Relaxed structures from a DFT study of the aqueous cleavage of the Si-Si bond of Si(SiH3)2(OH)-SiH3 (a cluster model of silicon) by HF2⁻; no further explicit waters

They can include metastable forms and fragments. Learned potentials proposed many of the starting structures.

The reactants' complex (2 F, 11 H, 1 O and 4 Si atoms, charge -1, singlet), relaxed in B3LYP-D4 in a continuum of water:
18
pbc="F F F"
O 1.485 0.013 0.889
Si 0.203 -0.499 -0.039
Si 0.937 -2.329 -1.314
Si -1.624 -1.184 1.282
Si -0.558 1.185 -1.5
F 1.097 2.148 2.218
F 1.075 4.141 1.045
H 1.349 0.853 1.425
H -0.192 -2.837 -2.138
H 1.415 -3.436 -0.441
H 2.049 -1.943 -2.225
H -1.25 -2.305 2.188
H -2.131 -0.065 2.123
H -2.735 -1.645 0.404
H 0.546 1.693 -2.359
H -1.622 0.635 -2.383
H -1.128 2.339 -0.752
H 1.084 3.237 1.576

The products' complex (2 F, 11 H, 1 O and 4 Si atoms, charge -1, singlet), relaxed in B3LYP-D4 in a continuum of water:
18
pbc="F F F"
O 2.733 -0.592 1.575
Si 1.308 -0.068 0.817
Si -0.706 -0.125 2.047
Si 1.465 0.846 -1.354
Si -2.331 -0.593 -1.66
F 1.081 -1.689 0.206
F 1.579 1.585 1.467
H 3.169 0.126 2.057
H -0.422 -0.293 3.506
H -1.64 -1.229 1.676
H -1.485 1.142 1.928
H 0.976 -0.046 -2.447
H 2.888 1.167 -1.684
H 0.715 2.128 -1.493
H -1.634 0.475 -0.904
H -1.586 -1.866 -1.526
H -2.408 -0.209 -3.091
H -3.703 -0.76 -1.12

An intermediate (2 F, 11 H, 1 O and 4 Si atoms, charge -1, singlet), relaxed in B3LYP-D4 in a continuum of water:
18
pbc="F F F"
O 0.754 1.172 0.4
Si -0.374 -0.375 0.012
Si 1.471 -1.784 0.374
Si -0.786 0.537 -2.114
Si -1.713 0.248 1.838
F -1.351 -1.843 -0.324
F 2.797 1.554 -0.742
H 0.282 2.019 0.424
H 1.861 -2.479 -0.888
H 2.694 -1.119 0.903
H 1.104 -2.857 1.343
H 0.458 0.538 -2.939
H -1.213 1.963 -2.004
H -1.829 -0.176 -2.904
H -1.028 -0.071 3.126
H -3.041 -0.427 1.875
H -1.962 1.719 1.852
H 1.875 1.381 -0.233
